Relaxed structures from a DFT study of Nb on Hf's site beside a vacancy of S in free-standing monolayer 1T-HfS2

They can include metastable forms and reference structures, such as a clean host or a free molecule. Learned potentials proposed many of the starting structures, and made any amorphous part.

A slab (Hf35NbS71, charge +2, net moment 1 μB), relaxed in r2SCAN+rVV10:
107
Lattice="21.7999 0 0 -10.8999 18.8793 0 0 0 19" pbc="T T F"
S 3.8 4.284 7.931
S 17.998 4.286 7.932
S 10.9 16.579 7.908
S -0.001 4.15 8.019
S 1.699 1.059 8.067
S 5.454 1.053 8.092
S 9.086 1.057 8.148
S 12.714 1.057 8.149
S 16.346 1.053 8.095
S 20.098 1.062 8.066
S 7.298 4.209 8.149
S -1.849 7.359 8.071
S 1.848 7.358 8.07
S 5.491 7.358 8.142
S 16.308 7.359 8.144
S -3.658 10.49 8.134
S 0 10.5 8.099
S 3.657 10.49 8.133
S -5.468 13.62 8.146
S -1.82 13.64 8.129
S 1.82 13.64 8.129
S 5.468 13.621 8.147
S -7.291 16.734 8.098
S 7.29 16.734 8.1
S -3.634 16.777 8.113
S 0 16.782 8.134
S 3.635 16.777 8.114
S 10.9 4.208 8.176
S 14.502 4.21 8.151
S 9.097 7.344 8.202
S 12.703 7.344 8.204
S 7.29 10.479 8.174
S 10.9 10.474 8.208
S 14.51 10.479 8.175
S 9.094 13.604 8.167
S 12.706 13.604 8.167
Nb 10.896 18.473 9.13
Hf 2.065 3.289 9.167
Hf 19.734 3.291 9.168
Hf 0 6.304 9.436
Hf -1.807 9.457 9.524
Hf 1.807 9.458 9.522
Hf -5.426 15.743 9.543
Hf 5.426 15.745 9.545
Hf -7.329 18.87 9.454
Hf -3.647 18.863 9.545
Hf 3.651 18.863 9.548
Hf 7.337 18.87 9.457
Hf 5.537 3.123 9.558
Hf 9.107 3.135 9.598
Hf 12.693 3.134 9.599
Hf 16.263 3.122 9.56
Hf 7.286 6.293 9.628
Hf 14.515 6.293 9.631
Hf -3.676 6.374 9.553
Hf 3.675 6.373 9.552
Hf -5.46 9.454 9.596
Hf 5.459 9.454 9.595
Hf -7.245 12.548 9.602
Hf 7.244 12.547 9.602
Hf 10.9 12.549 9.65
Hf -3.623 12.594 9.563
Hf 0 12.596 9.56
Hf 3.623 12.594 9.562
Hf -9.005 15.628 9.616
Hf 9.005 15.626 9.616
Hf -1.81 15.735 9.574
Hf 1.81 15.735 9.575
Hf 0.002 18.868 9.575
Hf 10.9 6.289 9.652
Hf 9.09 9.424 9.654
Hf 12.709 9.424 9.654
S 3.518 2.146 10.835
S 18.282 2.147 10.837
S -1.809 5.134 10.821
S 1.808 5.133 10.82
S -9.235 17.877 10.837
S 9.234 17.876 10.842
S 0 8.337 10.934
S -5.521 17.858 10.947
S 5.52 17.857 10.949
S 7.243 2.079 11.016
S 10.9 2.08 11.039
S 14.557 2.079 11.018
S 5.417 5.224 10.987
S 16.383 5.225 10.989
S -3.608 8.384 11.003
S 3.608 8.384 11.001
S -5.435 11.542 11.035
S -1.81 11.522 10.989
S 1.81 11.522 10.988
S 5.434 11.541 11.034
S -7.251 14.697 11.04
S -3.644 14.693 10.999
S 0 14.681 11.006
S 3.644 14.692 10.999
S 7.251 14.696 11.041
S 10.9 14.702 11.015
S -1.837 17.83 11
S 1.836 17.83 11.001
S 9.074 5.222 11.061
S 12.724 5.222 11.062
S 7.246 8.387 11.058
S 10.899 8.383 11.092
S 14.553 8.388 11.06
S 9.068 11.541 11.068
S 12.732 11.542 11.069

A slab (Hf35NbS71, net moment 1 μB), relaxed in r2SCAN+rVV10:
107
Lattice="21.7999 0 0 -10.8999 18.8793 0 0 0 19" pbc="T T F"
S 10.901 16.572 7.933
S 3.792 4.266 7.964
S 18.009 4.266 7.964
S 5.45 1.047 8.134
S 16.351 1.047 8.134
S 0 4.133 8.063
S 5.482 7.349 8.149
S 16.319 7.349 8.149
S -1.843 7.35 8.098
S 1.843 7.35 8.098
S -3.649 10.493 8.149
S 0 10.497 8.127
S 3.649 10.493 8.149
S 9.084 13.589 8.132
S 12.717 13.589 8.132
S -7.273 16.777 8.115
S 7.273 16.777 8.115
S 1.688 1.025 8.168
S 9.086 1.047 8.171
S 12.715 1.047 8.171
S 20.112 1.026 8.169
S 7.296 4.2 8.161
S 10.9 4.197 8.178
S 14.504 4.2 8.161
S 9.094 7.335 8.187
S 12.707 7.335 8.187
S 7.278 10.477 8.163
S 10.9 10.463 8.171
S 14.522 10.477 8.163
S -5.46 13.635 8.156
S -1.821 13.637 8.157
S 1.822 13.637 8.157
S 5.46 13.635 8.156
S -3.641 16.772 8.151
S 0 16.775 8.163
S 3.642 16.772 8.151
Hf 2.066 3.264 9.215
Hf 19.734 3.264 9.216
Nb 10.9 18.463 9.378
Hf 0 6.29 9.475
Hf -7.351 18.858 9.538
Hf 7.352 18.858 9.54
Hf 5.538 3.108 9.581
Hf 9.106 3.127 9.605
Hf 12.695 3.127 9.605
Hf 16.263 3.108 9.582
Hf 7.286 6.298 9.623
Hf 10.9 6.301 9.638
Hf 14.514 6.298 9.623
Hf 3.685 6.377 9.574
Hf 18.116 6.377 9.575
Hf -1.814 9.457 9.55
Hf 1.814 9.457 9.55
Hf 5.486 9.487 9.595
Hf 9.09 9.453 9.62
Hf 12.71 9.453 9.62
Hf 16.315 9.487 9.595
Hf -3.647 12.601 9.594
Hf 0 12.604 9.589
Hf 3.648 12.601 9.595
Hf 7.299 12.631 9.6
Hf 10.9 12.597 9.585
Hf 14.502 12.631 9.6
Hf -5.489 15.739 9.593
Hf -1.829 15.735 9.602
Hf 1.83 15.735 9.603
Hf 5.49 15.739 9.594
Hf 9.13 15.745 9.558
Hf 12.67 15.744 9.558
Hf -3.664 18.849 9.575
Hf 3.665 18.849 9.576
Hf 0 18.856 9.597
S 3.538 2.163 10.892
S 18.263 2.163 10.894
S -1.812 5.133 10.856
S 1.813 5.133 10.856
S 7.253 2.081 11.044
S 14.547 2.081 11.045
S 5.43 5.232 11.003
S 16.37 5.232 11.003
S 0 8.335 10.961
S -3.614 8.383 11.016
S 3.615 8.382 11.016
S 7.259 8.391 11.05
S 14.541 8.392 11.05
S -5.446 11.535 11.036
S -1.813 11.519 11.012
S 1.813 11.519 11.012
S 5.446 11.535 11.036
S 9.086 11.541 11.044
S 12.715 11.541 11.044
S -7.281 14.69 11.032
S -3.648 14.686 11.029
S 0 14.678 11.032
S 3.649 14.686 11.029
S 7.282 14.69 11.033
S 10.9 14.674 11.023
S -9.135 17.83 10.988
S -5.5 17.846 11.006
S -1.832 17.827 11.033
S 1.833 17.827 11.033
S 5.5 17.846 11.007
S 9.136 17.83 10.99
S 10.9 2.082 11.054
S 9.079 5.227 11.057
S 12.721 5.227 11.057
S 10.9 8.389 11.067

A slab (Hf35NbS71, net moment 3 μB), relaxed in r2SCAN+rVV10:
107
Lattice="21.7999 0 0 -10.8999 18.8793 0 0 0 19" pbc="T T F"
S 10.9 16.553 7.934
S 0 4.145 8.047
S 3.798 4.274 7.953
S 18.002 4.273 7.953
S 1.704 1.043 8.125
S 5.448 1.047 8.133
S 16.352 1.047 8.134
S 20.096 1.043 8.125
S -1.843 7.356 8.094
S 1.844 7.356 8.094
S 5.482 7.352 8.149
S 16.318 7.352 8.148
S -3.649 10.495 8.147
S 0.001 10.5 8.126
S 3.65 10.495 8.148
S 9.081 13.587 8.128
S 12.719 13.587 8.127
S -7.274 16.776 8.101
S -3.641 16.772 8.147
S 3.642 16.772 8.147
S 7.274 16.776 8.101
S 9.086 1.049 8.168
S 12.715 1.049 8.168
S 7.295 4.204 8.158
S 10.9 4.201 8.177
S 14.505 4.203 8.158
S 9.093 7.337 8.188
S 12.707 7.337 8.188
S 7.278 10.476 8.164
S 10.9 10.464 8.171
S 14.523 10.476 8.164
S -5.458 13.636 8.153
S -1.82 13.639 8.155
S 1.821 13.639 8.156
S 5.459 13.637 8.154
S 0.001 16.777 8.16
Hf 2.068 3.262 9.191
Hf 19.732 3.262 9.191
Nb 10.9 18.482 9.337
Hf 0.001 6.289 9.47
Hf -1.813 9.46 9.549
Hf 1.814 9.459 9.55
Hf 12.677 15.75 9.55
Hf 9.125 15.75 9.55
Hf -7.386 18.854 9.533
Hf 7.387 18.853 9.533
Hf 5.534 3.109 9.574
Hf 9.105 3.13 9.6
Hf 12.695 3.13 9.601
Hf 16.267 3.109 9.574
Hf 7.284 6.301 9.624
Hf 10.9 6.304 9.638
Hf 14.516 6.302 9.623
Hf -3.68 6.378 9.57
Hf 3.681 6.378 9.57
Hf 5.482 9.488 9.595
Hf 9.09 9.456 9.62
Hf 12.71 9.456 9.62
Hf 16.319 9.488 9.595
Hf -3.648 12.604 9.591
Hf 0 12.605 9.589
Hf 3.649 12.604 9.591
Hf 7.298 12.63 9.597
Hf 10.9 12.604 9.582
Hf 14.503 12.63 9.596
Hf -5.493 15.746 9.591
Hf -1.83 15.737 9.599
Hf 1.83 15.737 9.6
Hf 5.493 15.746 9.592
Hf -3.674 18.85 9.567
Hf 0 18.859 9.593
Hf 3.673 18.85 9.567
S -1.811 5.13 10.844
S 1.811 5.13 10.844
S 3.531 2.167 10.881
S 18.269 2.167 10.881
S 7.252 2.085 11.036
S 10.9 2.086 11.049
S 14.549 2.085 11.036
S 5.428 5.232 10.998
S 16.373 5.233 10.998
S 0 8.337 10.958
S -3.613 8.383 11.015
S 3.614 8.383 11.015
S 14.542 8.393 11.05
S -5.445 11.538 11.035
S -1.813 11.522 11.01
S 1.814 11.522 11.01
S 5.446 11.538 11.035
S 9.087 11.544 11.043
S 12.714 11.544 11.042
S -7.279 14.691 11.022
S -3.648 14.691 11.025
S 0 14.682 11.029
S 3.649 14.691 11.025
S 7.28 14.692 11.023
S 10.9 14.681 11.021
S -9.141 17.826 10.988
S -1.833 17.832 11.025
S 1.833 17.832 11.025
S 9.142 17.827 10.988
S -5.503 17.853 10.996
S 5.504 17.854 10.997
S 9.079 5.229 11.056
S 12.722 5.229 11.055
S 7.259 8.393 11.05
S 10.9 8.391 11.066

A slab (Hf35NbS71, charge +1, net moment 2 μB), relaxed in r2SCAN+rVV10:
107
Lattice="21.7999 0 0 -10.8999 18.8793 0 0 0 19" pbc="T T F"
S 3.797 4.279 7.923
S 10.928 16.566 7.936
S -0.016 4.147 8.036
S 17.998 4.283 7.964
S 1.701 1.042 8.07
S 5.457 1.049 8.092
S 16.351 1.054 8.133
S 20.081 1.066 8.124
S 7.3 4.206 8.139
S -1.851 7.355 8.092
S 1.841 7.359 8.076
S 5.485 7.354 8.133
S -3.654 10.488 8.149
S -0.001 10.499 8.114
S 3.651 10.495 8.134
S -1.819 13.637 8.143
S 1.822 13.639 8.142
S 5.462 13.636 8.142
S 9.092 13.587 8.135
S 12.721 13.589 8.145
S -7.283 16.743 8.096
S -3.634 16.772 8.124
S 0.001 16.779 8.146
S 3.642 16.776 8.135
S 7.279 16.777 8.098
S 9.087 1.051 8.153
S 12.715 1.055 8.162
S 10.903 4.204 8.176
S 14.506 4.207 8.167
S 9.099 7.339 8.186
S 12.709 7.339 8.202
S 16.313 7.355 8.158
S 7.283 10.475 8.16
S 10.907 10.463 8.185
S 14.519 10.473 8.176
S -5.461 13.619 8.152
Hf 2.061 3.272 9.153
Hf 19.728 3.29 9.21
Nb 10.856 18.494 9.244
Hf 5.533 3.12 9.546
Hf 0.004 6.299 9.455
Hf 3.679 6.378 9.547
Hf -1.803 9.46 9.54
Hf 1.817 9.459 9.535
Hf 9.103 15.745 9.55
Hf -7.352 18.874 9.45
Hf -3.656 18.858 9.549
Hf 7.357 18.859 9.532
Hf 9.104 3.133 9.592
Hf 12.692 3.13 9.606
Hf 16.26 3.114 9.587
Hf 7.281 6.299 9.61
Hf 10.896 6.296 9.644
Hf 14.511 6.294 9.641
Hf -3.679 6.378 9.579
Hf 9.08 9.441 9.623
Hf 12.703 9.434 9.649
Hf 5.478 9.484 9.583
Hf 16.334 9.461 9.606
Hf -3.627 12.599 9.578
Hf 0.009 12.602 9.575
Hf 3.646 12.599 9.577
Hf 7.288 12.622 9.586
Hf 10.884 12.568 9.604
Hf 14.541 12.562 9.605
Hf 12.747 15.64 9.583
Hf -5.45 15.745 9.555
Hf -1.812 15.736 9.586
Hf 1.83 15.737 9.585
Hf 5.477 15.74 9.576
Hf 0.004 18.863 9.583
Hf 3.665 18.854 9.561
S 3.523 2.152 10.832
S 1.815 5.122 10.818
S 18.271 2.165 10.883
S -1.806 5.146 10.852
S 0.005 8.337 10.948
S -9.209 17.859 10.871
S 7.239 2.083 11.013
S 10.893 2.082 11.043
S 14.544 2.08 11.039
S 5.421 5.224 10.977
S 16.375 5.233 11.009
S -3.61 8.389 11.02
S 3.613 8.378 10.998
S 7.252 8.389 11.044
S -5.438 11.541 11.042
S -1.809 11.523 11.002
S 1.816 11.521 10.998
S 5.445 11.538 11.023
S 9.078 11.543 11.048
S -7.265 14.695 11.026
S -3.647 14.694 11.009
S 0.001 14.682 11.017
S 3.649 14.69 11.012
S 7.28 14.695 11.01
S 10.901 14.689 11.009
S -1.84 17.832 11.009
S 1.83 17.829 11.014
S 9.15 17.836 10.956
S -5.524 17.86 10.953
S 5.501 17.85 10.988
S 9.069 5.224 11.051
S 12.716 5.225 11.066
S 10.891 8.387 11.077
S 14.547 8.391 11.065
S 12.719 11.542 11.054

A slab (Hf35NbS71, charge +1), relaxed in r2SCAN+rVV10:
107
Lattice="21.7999 0 0 -10.8999 18.8793 0 0 0 19" pbc="T T F"
S 3.798 4.287 7.923
S 18.004 4.286 7.922
S 10.901 16.587 7.918
S 0.001 4.177 7.998
S 5.432 1.043 8.103
S 16.37 1.043 8.103
S 1.67 1.072 8.071
S 20.133 1.072 8.071
S 7.294 4.204 8.145
S 14.508 4.204 8.145
S -1.849 7.37 8.068
S 1.851 7.371 8.068
S 5.492 7.361 8.137
S 16.31 7.361 8.136
S -3.656 10.5 8.14
S 0.001 10.514 8.107
S 3.658 10.5 8.14
S -1.821 13.65 8.148
S 1.822 13.65 8.148
S -7.293 16.738 8.111
S 7.295 16.738 8.111
S -3.645 16.775 8.135
S 3.647 16.775 8.135
S 9.081 1.045 8.159
S 12.721 1.045 8.159
S 10.901 4.199 8.169
S 9.097 7.339 8.195
S 12.705 7.339 8.195
S 7.29 10.482 8.173
S 10.901 10.472 8.204
S 14.511 10.482 8.173
S -5.47 13.629 8.163
S 5.472 13.63 8.163
S 9.099 13.603 8.172
S 12.702 13.603 8.173
S 0.001 16.779 8.153
Hf 2.06 3.288 9.155
Hf 19.741 3.288 9.155
Nb 10.9 18.468 9.167
Hf 0.001 6.307 9.429
Hf 5.526 3.099 9.545
Hf 16.276 3.099 9.544
Hf -3.675 6.375 9.545
Hf 3.676 6.374 9.546
Hf -1.806 9.468 9.526
Hf 1.808 9.467 9.526
Hf -7.432 18.87 9.481
Hf 7.435 18.869 9.481
Hf 9.103 3.116 9.587
Hf 12.699 3.116 9.587
Hf 7.282 6.282 9.622
Hf 10.901 6.279 9.64
Hf 14.52 6.281 9.622
Hf 9.09 9.42 9.645
Hf 12.712 9.42 9.645
Hf -5.46 9.46 9.592
Hf 5.462 9.46 9.592
Hf -7.248 12.561 9.608
Hf -3.628 12.612 9.579
Hf 0.001 12.614 9.58
Hf 3.629 12.612 9.578
Hf 7.249 12.561 9.607
Hf 9.032 15.639 9.62
Hf 12.768 15.639 9.621
Hf -5.457 15.766 9.578
Hf -1.821 15.752 9.604
Hf 1.823 15.752 9.604
Hf 5.459 15.766 9.579
Hf -3.69 18.86 9.56
Hf 0.001 18.861 9.587
Hf 3.692 18.86 9.56
Hf 10.901 12.547 9.658
S 3.501 2.161 10.843
S 18.301 2.161 10.843
S -1.804 5.139 10.812
S 1.806 5.138 10.812
S 0.001 8.343 10.933
S -9.242 17.843 10.902
S 9.243 17.842 10.902
S 7.234 2.086 11.02
S 10.901 2.087 11.04
S 14.568 2.086 11.02
S 5.414 5.224 10.978
S 16.388 5.223 10.978
S -3.609 8.383 10.999
S 3.611 8.384 10.999
S -5.439 11.537 11.04
S -1.811 11.524 10.999
S 1.813 11.524 10.998
S 5.44 11.537 11.039
S -3.651 14.693 11.022
S 0.001 14.685 11.027
S 3.652 14.693 11.021
S 10.9 14.676 11.037
S -1.842 17.839 11.018
S 1.844 17.839 11.018
S -5.537 17.86 10.969
S 5.54 17.86 10.969
S 9.075 5.218 11.051
S 12.727 5.218 11.051
S 7.247 8.384 11.051
S 10.901 8.375 11.082
S 14.554 8.383 11.051
S 9.069 11.529 11.069
S 12.732 11.528 11.07
S -7.27 14.689 11.056
S 7.271 14.688 11.055

A slab (Hf35NbS71, net moment 1 μB), relaxed in HSE06:
107
Lattice="21.8967 0 0 -10.9484 18.9631 0 0 0 19" pbc="T T F"
S 10.949 16.633 7.931
S 3.819 4.288 7.965
S 18.077 4.289 7.964
S 0 4.153 8.066
S -1.852 7.384 8.104
S 1.852 7.384 8.104
S 0 10.546 8.138
S 9.121 13.649 8.144
S 12.776 13.649 8.144
S -7.308 16.856 8.134
S 7.309 16.856 8.134
S 1.684 1.028 8.196
S 5.47 1.048 8.157
S 9.125 1.049 8.188
S 12.772 1.049 8.188
S 16.427 1.048 8.157
S 20.213 1.029 8.195
S 7.33 4.218 8.172
S 10.948 4.215 8.191
S 14.567 4.218 8.172
S 5.508 7.383 8.158
S 9.133 7.366 8.198
S 12.763 7.366 8.198
S 16.389 7.383 8.157
S -3.665 10.541 8.16
S 3.665 10.541 8.16
S 7.309 10.523 8.176
S 10.948 10.505 8.179
S 14.587 10.523 8.176
S -5.484 13.699 8.173
S -1.829 13.698 8.174
S 1.83 13.698 8.174
S 5.484 13.699 8.172
S -3.661 16.844 8.171
S 0 16.847 8.181
S 3.661 16.844 8.171
Hf 2.082 3.278 9.205
Hf 19.815 3.279 9.203
Nb 10.948 18.523 9.401
Hf 0 6.317 9.473
Hf 5.563 3.12 9.586
Hf 9.146 3.14 9.613
Hf 12.75 3.14 9.613
Hf 16.334 3.12 9.586
Hf 7.319 6.327 9.632
Hf 10.948 6.33 9.645
Hf 14.578 6.327 9.631
Hf 3.701 6.404 9.575
Hf 18.195 6.405 9.574
Hf -1.822 9.5 9.556
Hf 1.822 9.5 9.556
Hf 5.509 9.529 9.602
Hf 9.13 9.497 9.627
Hf 12.766 9.497 9.627
Hf 16.387 9.529 9.602
Hf -3.667 12.657 9.605
Hf 0 12.66 9.601
Hf 3.667 12.658 9.605
Hf 7.335 12.691 9.608
Hf 10.948 12.658 9.582
Hf 14.562 12.691 9.609
Hf -5.526 15.811 9.614
Hf -1.84 15.804 9.617
Hf 1.841 15.804 9.616
Hf 5.527 15.811 9.613
Hf 9.195 15.834 9.565
Hf 12.702 15.833 9.566
Hf -7.418 18.939 9.559
Hf -3.69 18.929 9.587
Hf 0 18.939 9.607
Hf 3.691 18.929 9.587
Hf 7.418 18.939 9.559
S -1.821 5.151 10.846
S 1.821 5.151 10.847
S 3.553 2.185 10.893
S 18.344 2.186 10.893
S 7.287 2.093 11.048
S 14.61 2.094 11.048
S 5.452 5.257 11.003
S 16.444 5.257 11.003
S -3.631 8.418 11.016
S 0 8.369 10.959
S 3.631 8.418 11.016
S -5.471 11.584 11.04
S -1.822 11.568 11.017
S 1.822 11.568 11.017
S 5.472 11.585 11.04
S 9.129 11.59 11.046
S 12.768 11.59 11.046
S 0 14.743 11.04
S 10.948 14.729 11.032
S -7.319 14.752 11.036
S -3.665 14.75 11.038
S 3.665 14.75 11.038
S 7.319 14.753 11.035
S -9.171 17.893 11.015
S -5.526 17.929 11.017
S -1.84 17.908 11.039
S 1.841 17.908 11.039
S 5.526 17.929 11.016
S 9.17 17.893 11.015
S 10.948 2.093 11.06
S 9.12 5.251 11.062
S 12.777 5.251 11.061
S 7.291 8.428 11.053
S 10.948 8.426 11.069
S 14.605 8.428 11.053

A slab (Hf35NbS71, net moment 1 μB), relaxed in HSE06:
107
Lattice="21.8967 0 0 -10.9484 18.9631 0 0 0 19" pbc="T T F"
S 3.821 4.29 7.946
S 10.972 16.622 7.92
S 18.072 4.295 7.98
S 5.475 1.043 8.147
S -0.01 4.16 8.058
S -1.86 7.389 8.113
S 1.848 7.39 8.098
S -0.004 10.55 8.146
S 9.125 13.649 8.14
S -7.308 16.84 8.132
S 7.309 16.855 8.129
S 1.686 1.029 8.152
S 9.128 1.047 8.196
S 20.204 1.045 8.183
S 12.773 1.05 8.204
S 16.429 1.05 8.172
S 7.335 4.217 8.167
S 10.953 4.214 8.203
S 14.568 4.219 8.193
S 5.51 7.384 8.15
S 9.139 7.365 8.201
S 12.767 7.366 8.216
S 16.386 7.385 8.178
S -3.669 10.543 8.177
S 3.664 10.545 8.159
S 7.312 10.523 8.173
S 10.953 10.503 8.186
S 14.588 10.522 8.193
S 12.778 13.637 8.151
S -5.484 13.695 8.187
S -1.831 13.699 8.189
S 1.827 13.702 8.183
S 5.483 13.702 8.173
S -3.658 16.84 8.18
S 0.001 16.848 8.197
S 3.66 16.847 8.181
Hf 2.078 3.273 9.175
Hf 19.812 3.287 9.214
Nb 10.915 18.517 9.343
Hf -0.001 6.319 9.471
Hf -7.427 18.938 9.535
Hf 5.559 3.12 9.571
Hf 9.146 3.141 9.619
Hf 12.752 3.141 9.631
Hf 16.336 3.117 9.604
Hf 7.318 6.326 9.626
Hf 3.699 6.402 9.562
Hf 18.193 6.409 9.593
Hf -1.823 9.501 9.568
Hf 1.823 9.501 9.556
Hf 5.509 9.529 9.596
Hf 9.13 9.494 9.628
Hf 12.765 9.497 9.645
Hf 16.385 9.53 9.623
Hf -3.666 12.658 9.622
Hf 0.001 12.66 9.612
Hf 3.669 12.659 9.607
Hf 7.336 12.692 9.603
Hf 10.943 12.654 9.589
Hf 14.564 12.686 9.626
Hf -5.524 15.812 9.619
Hf -1.838 15.804 9.632
Hf 1.843 15.806 9.63
Hf 5.529 15.815 9.618
Hf 9.192 15.839 9.558
Hf 12.717 15.794 9.578
Hf -3.689 18.931 9.589
Hf 0.005 18.941 9.623
Hf 3.7 18.932 9.599
Hf 7.444 18.929 9.568
Hf 10.949 6.33 9.657
Hf 14.578 6.327 9.654
S 1.824 5.144 10.829
S 3.544 2.183 10.869
S 18.353 2.182 10.902
S -1.816 5.157 10.855
S 7.277 2.097 11.044
S 5.448 5.254 10.991
S 16.446 5.257 11.022
S -3.628 8.421 11.034
S 0.005 8.368 10.962
S 3.633 8.414 11.009
S -1.819 11.569 11.031
S 1.827 11.566 11.021
S 5.475 11.584 11.037
S 9.125 11.59 11.047
S 3.671 14.749 11.044
S 10.946 14.729 11.036
S 7.327 14.754 11.031
S -9.205 17.911 10.966
S -5.54 17.939 11.01
S -1.846 17.912 11.049
S 5.534 17.927 11.022
S 9.181 17.893 11.025
S 10.944 2.095 11.072
S 14.612 2.092 11.066
S 9.113 5.252 11.065
S 12.773 5.252 11.08
S 7.288 8.427 11.05
S 10.942 8.427 11.08
S 14.603 8.43 11.074
S -5.471 11.587 11.06
S 12.764 11.592 11.06
S 0.002 14.743 11.054
S -7.315 14.756 11.054
S -3.667 14.755 11.051
S 1.843 17.909 11.052

A slab (Hf35NbS71, charge -1), relaxed in r2SCAN+rVV10:
107
Lattice="21.7999 0 0 -10.8999 18.8793 0 0 0 19" pbc="T T F"
S 3.784 4.26 7.944
S 10.982 16.577 7.897
S 18.008 4.263 7.996
S 1.662 1.004 8.144
S 5.45 1.038 8.125
S -0.024 4.136 8.072
S -1.85 7.35 8.119
S 1.833 7.356 8.1
S 5.478 7.352 8.137
S -0.002 10.502 8.148
S 9.096 13.602 8.099
S 12.727 13.579 8.134
S -7.267 16.753 8.119
S 7.251 16.775 8.113
S 9.083 1.036 8.185
S 12.712 1.042 8.196
S 16.351 1.042 8.159
S 20.108 1.034 8.212
S 7.296 4.195 8.152
S 10.901 4.19 8.184
S 14.505 4.195 8.185
S 9.094 7.331 8.175
S 12.712 7.33 8.195
S 16.318 7.347 8.171
S -3.649 10.491 8.176
S 3.646 10.504 8.154
S 7.279 10.489 8.151
S 10.907 10.458 8.158
S 14.528 10.473 8.173
S -5.456 13.624 8.173
S -1.819 13.635 8.186
S 1.822 13.641 8.18
S 5.462 13.651 8.172
S -3.638 16.764 8.168
S 0.001 16.771 8.192
S 3.645 16.773 8.185
Hf 2.051 3.243 9.182
Hf 19.72 3.261 9.265
Nb 10.772 18.403 9.382
Hf -0.001 6.285 9.488
Hf 9.172 15.83 9.54
Hf -7.381 18.855 9.496
Hf 5.526 3.106 9.564
Hf 9.099 3.124 9.605
Hf 12.696 3.121 9.62
Hf 16.267 3.083 9.609
Hf 7.28 6.306 9.607
Hf 10.895 6.305 9.633
Hf 14.51 6.291 9.643
Hf 3.681 6.379 9.559
Hf 18.11 6.372 9.605
Hf -1.809 9.457 9.573
Hf 1.825 9.463 9.564
Hf 5.495 9.511 9.586
Hf 9.086 9.47 9.598
Hf 12.696 9.46 9.628
Hf 16.311 9.478 9.619
Hf -3.644 12.603 9.621
Hf 0.014 12.608 9.62
Hf 3.671 12.618 9.617
Hf 10.875 12.621 9.568
Hf 14.505 12.611 9.618
Hf 7.327 12.685 9.594
Hf -5.507 15.737 9.6
Hf -1.827 15.733 9.631
Hf 1.852 15.736 9.633
Hf 12.642 15.684 9.579
Hf 5.537 15.753 9.64
Hf -3.67 18.843 9.584
Hf 0.011 18.85 9.619
Hf 3.69 18.844 9.601
Hf 7.4 18.811 9.588
S 1.818 5.115 10.841
S 3.525 2.151 10.867
S 18.252 2.163 10.931
S -1.81 5.145 10.888
S -9.191 17.827 10.926
S 7.238 2.085 11.043
S 5.425 5.23 10.986
S 16.362 5.234 11.028
S 0.007 8.333 10.976
S -3.616 8.385 11.041
S 3.622 8.376 11.013
S 7.26 8.393 11.037
S -1.812 11.516 11.038
S 1.819 11.515 11.031
S 5.461 11.539 11.04
S 9.085 11.544 11.035
S 12.705 11.538 11.046
S -3.654 14.687 11.05
S 10.89 14.65 11.04
S 5.491 17.844 11.049
S -5.53 17.854 11.002
S 10.888 2.086 11.067
S 14.538 2.083 11.074
S 9.069 5.23 11.05
S 12.707 5.23 11.069
S 10.888 8.391 11.064
S 14.532 8.392 11.064
S -5.45 11.533 11.06
S -7.289 14.685 11.056
S -0.002 14.678 11.06
S 3.648 14.682 11.063
S 7.3 14.699 11.059
S -1.846 17.832 11.052
S 1.827 17.83 11.063
S 9.104 17.839 11.103
